Relaxed structures: P4/mmm TiAl(101) on P63/mmc Ta2AlC(0001)

8 cells of TiAl(101) on 13 of Ta2AlC(0001), with [010] along [7-5-20]; the film is strained by −1.5% and −3.0% in the plane and +0.9% along its normal. The learned potential PET-MAD placed the film on the substrate, for up to three pairs of terminations. DFT then relaxed up to 6 Å on each side of the interface, with the rest of the substrate held and the rest of the film rigid, and the same atoms of each slab alone.

The interface (66 Al, 26 C, 52 Ta and 40 Ti atoms), relaxed in r2SCAN+rVV10:
184
Lattice="-3.0678 10.6273 0 -7.6696 -7.9705 0 0 0 38.4" pbc="T T F"
Al -7.669 -6.205 7.455
Al -6.135 -3.548 7.455
Al -7.669 -0.891 7.455
Al -4.601 -0.891 7.455
Al -1.534 -0.891 7.455
Al -9.203 1.766 7.455
Al -6.135 1.766 7.455
Al -3.067 1.766 7.455
Al -7.669 4.423 7.455
Al -4.601 4.423 7.455
Al -1.534 4.423 7.455
Al -6.135 7.079 7.455
Al -3.067 7.079 7.455
Ta -7.671 -4.427 9.68
Ta -4.603 -4.427 9.68
Ta -9.205 -1.77 9.68
Ta -6.137 -1.77 9.68
Ta -3.069 -1.77 9.68
Ta -7.671 0.887 9.68
Ta -4.603 0.887 9.68
Ta -1.535 0.887 9.68
Ta -9.205 3.543 9.68
Ta -6.137 3.543 9.68
Ta -3.069 3.543 9.68
Ta -4.603 6.2 9.68
Ta -3.069 8.857 9.68
C -6.135 -5.314 10.932
C -7.669 -2.657 10.932
C -4.601 -2.657 10.932
C -9.203 0 10.932
C -6.135 0 10.932
C -3.067 0 10.932
C 0.001 0 10.932
C -7.669 2.657 10.932
C -4.601 2.657 10.932
C -1.533 2.657 10.932
C -6.135 5.314 10.932
C -3.067 5.314 10.932
C -4.601 7.97 10.932
Ta -7.67 -6.199 12.2
Ta -6.136 -3.542 12.2
Ta -7.67 -0.886 12.2
Ta -4.602 -0.886 12.2
Ta -1.534 -0.886 12.2
Ta -9.204 1.771 12.2
Ta -6.136 1.771 12.2
Ta -3.068 1.771 12.2
Ta -7.67 4.428 12.2
Ta -4.602 4.428 12.2
Ta -1.534 4.428 12.2
Ta -6.136 7.085 12.2
Ta -3.068 7.085 12.2
Al -7.67 -4.428 14.419
Al -4.602 -4.428 14.419
Al -9.204 -1.771 14.419
Al -6.136 -1.771 14.419
Al -3.068 -1.771 14.419
Al -7.67 0.886 14.419
Al -4.602 0.886 14.419
Al -1.534 0.886 14.419
Al -9.204 3.542 14.419
Al -6.136 3.542 14.419
Al -3.068 3.542 14.419
Al -4.602 6.199 14.419
Al -3.068 8.856 14.419
Ta -7.68 -6.178 16.622
Ta -6.124 -3.538 16.634
Ta -1.551 -0.879 16.631
Ta -9.192 1.77 16.631
Ta -7.666 4.412 16.644
Ta -3.065 7.081 16.644
Ta -7.64 -0.878 16.655
Ta -4.593 -0.878 16.668
Ta -6.126 1.763 16.681
Ta -3.083 1.793 16.651
Ta -4.608 4.424 16.66
Ta -1.535 4.455 16.652
Ta -6.139 7.081 16.654
C -0.013 -0.009 17.847
C -6.149 -5.317 17.88
C -4.584 -2.663 17.917
C -7.653 -2.643 17.899
C -9.204 -0.014 17.877
C -3.057 0.007 17.903
C -7.692 2.621 17.931
C -1.55 2.685 17.901
C -6.154 5.31 17.91
C -3.083 5.339 17.918
C -4.604 7.969 17.868
C -6.099 0.002 17.963
C -4.612 2.681 17.959
Ta -7.673 -4.403 19.144
Ta -1.495 0.91 19.112
Ta -9.273 3.523 19.111
Ta -3.07 8.831 19.106
Ta -4.637 -4.45 19.159
Ta -9.184 -1.773 19.201
Ta -6.092 -1.813 19.171
Ta -3.032 -1.772 19.186
Ta -7.699 0.807 19.174
Ta -4.514 0.91 19.205
Ta -6.223 3.554 19.169
Ta -3.061 3.612 19.169
Ta -4.638 6.226 19.173
Al -6.123 -3.794 21.439
Ti -8.009 -5.885 21.549
Al -2.388 0.053 21.544
Al -8.229 4.275 21.481
Al -3.655 5.458 21.548
Al -4.582 8.176 21.465
Ti -8.793 -3.254 21.591
Ti -4.339 -1.844 21.643
Al -7.084 -1.069 21.556
Ti -9.642 -0.351 21.6
Ti -10.317 2.262 21.564
Al -3.004 2.57 21.623
Ti -6.336 6.18 21.643
Al -7.69 1.718 21.69
Ti -5.5 3.536 21.75
Ti -5.181 0.798 21.782
Al -6.845 -6.889 23.927
Ti -4.964 -4.882 23.896
Al -7.647 -4.269 23.924
Al -3.058 -2.892 23.927
Ti -5.789 -2.253 23.902
Al -8.462 -1.595 23.909
Ti -1.117 -0.933 23.916
Al -3.825 -0.283 23.946
Al -9.185 1.101 23.932
Ti -1.877 1.682 23.934
Ti -7.231 3.102 23.943
Ti -2.683 4.351 23.919
Ti -3.467 7.053 23.899
Ti -6.525 0.405 23.974
Al -4.56 2.366 23.989
Al -5.327 5.073 23.972
Ti -6.458 -5.339 26.257
Al -4.541 -3.347 26.257
Ti -7.225 -2.682 26.257
Ti -2.623 -1.354 26.257
Al -5.308 -0.69 26.257
Ti -7.992 -0.026 26.257
Al -0.706 0.639 26.257
Ti -3.39 1.303 26.257
Al -6.075 1.967 26.257
Ti -8.759 2.631 26.257
Al -1.473 3.295 26.257
Ti -4.157 3.96 26.257
Al -6.841 4.624 26.257
Al -2.24 5.952 26.257
Ti -4.924 6.616 26.257
Al -3.007 8.609 26.257
Ti -7.976 -5.774 28.563
Al -6.059 -3.781 28.585
Ti -8.743 -3.117 28.563
Ti -4.141 -1.789 28.563
Al -6.825 -1.125 28.585
Ti -9.51 -0.46 28.563
Al -2.224 0.204 28.585
Ti -4.908 0.868 28.563
Al -7.592 1.532 28.585
Ti -10.277 2.197 28.563
Al -2.991 2.861 28.585
Ti -5.675 3.525 28.563
Al -8.359 4.189 28.585
Al -3.758 5.517 28.585
Ti -6.442 6.182 28.563
Al -4.525 8.174 28.585
Ti -4.897 -4.885 30.864
Ti -5.665 -2.228 30.864
Ti -1.063 -0.899 30.864
Ti -6.431 0.429 30.864
Ti -1.83 1.757 30.864
Ti -7.198 3.086 30.864
Ti -2.597 4.414 30.864
Ti -3.364 7.071 30.864
Al -6.799 -6.872 30.996
Al -7.565 -4.215 30.996
Al -2.964 -2.887 30.996
Al -8.332 -1.559 30.996
Al -3.731 -0.23 30.996
Al -9.099 1.098 30.996
Al -4.498 2.427 30.996
Al -5.265 5.083 30.996

The strained slab of P4/mmm TiAl(101) alone (40 Al and 40 Ti atoms), relaxed in r2SCAN+rVV10:
80
Lattice="-3.0678 10.6273 0 -7.6696 -7.9705 0 0 0 23.04" pbc="T T F"
Al -6.145 -3.816 6.805
Al -6.912 -1.159 6.805
Al -2.311 0.17 6.804
Al -7.679 1.498 6.805
Al -3.077 2.826 6.804
Al -8.446 4.155 6.805
Al -3.844 5.483 6.805
Al -4.611 8.14 6.804
Ti -8.053 -5.804 6.943
Ti -8.82 -3.148 6.943
Ti -4.218 -1.819 6.943
Ti -9.587 -0.491 6.943
Ti -4.985 0.837 6.943
Ti -10.354 2.166 6.943
Ti -5.752 3.495 6.943
Ti -6.519 6.152 6.943
Al -6.866 -6.899 9.196
Ti -4.959 -4.911 9.204
Al -7.633 -4.243 9.196
Al -3.031 -2.914 9.196
Ti -5.726 -2.254 9.204
Al -8.4 -1.586 9.196
Ti -1.124 -0.926 9.204
Al -3.798 -0.257 9.196
Ti -6.493 0.403 9.204
Al -9.167 1.071 9.196
Ti -1.891 1.731 9.204
Al -4.565 2.399 9.196
Ti -7.26 3.06 9.204
Ti -2.658 4.388 9.204
Al -5.332 5.056 9.196
Ti -3.425 7.045 9.204
Ti -6.457 -5.338 11.522
Al -4.539 -3.346 11.522
Ti -7.224 -2.682 11.522
Ti -2.622 -1.353 11.522
Al -5.306 -0.689 11.522
Ti -7.991 -0.025 11.522
Al -0.705 0.639 11.522
Ti -3.389 1.303 11.522
Al -6.073 1.968 11.522
Ti -8.758 2.632 11.522
Al -1.472 3.296 11.522
Ti -4.156 3.96 11.522
Al -6.84 4.625 11.522
Al -2.239 5.953 11.522
Ti -4.923 6.617 11.522
Al -3.006 8.61 11.522
Ti -7.975 -5.773 13.828
Ti -8.742 -3.116 13.828
Ti -4.14 -1.788 13.828
Ti -9.509 -0.46 13.828
Ti -4.907 0.869 13.828
Ti -10.276 2.197 13.828
Ti -5.674 3.526 13.828
Ti -6.441 6.182 13.828
Al -6.057 -3.781 13.851
Al -6.824 -1.124 13.851
Al -2.223 0.204 13.851
Al -7.591 1.533 13.851
Al -2.99 2.861 13.851
Al -8.358 4.19 13.851
Al -3.756 5.518 13.851
Al -4.523 8.175 13.851
Ti -4.896 -4.884 16.13
Ti -5.663 -2.227 16.13
Ti -1.061 -0.899 16.13
Ti -6.43 0.43 16.13
Ti -1.829 1.758 16.13
Ti -7.197 3.087 16.13
Ti -2.595 4.415 16.13
Ti -3.362 7.072 16.13
Al -6.797 -6.872 16.262
Al -7.564 -4.215 16.262
Al -2.963 -2.886 16.262
Al -8.331 -1.558 16.262
Al -3.729 -0.23 16.262
Al -9.098 1.099 16.262
Al -4.497 2.427 16.262
Al -5.263 5.084 16.262
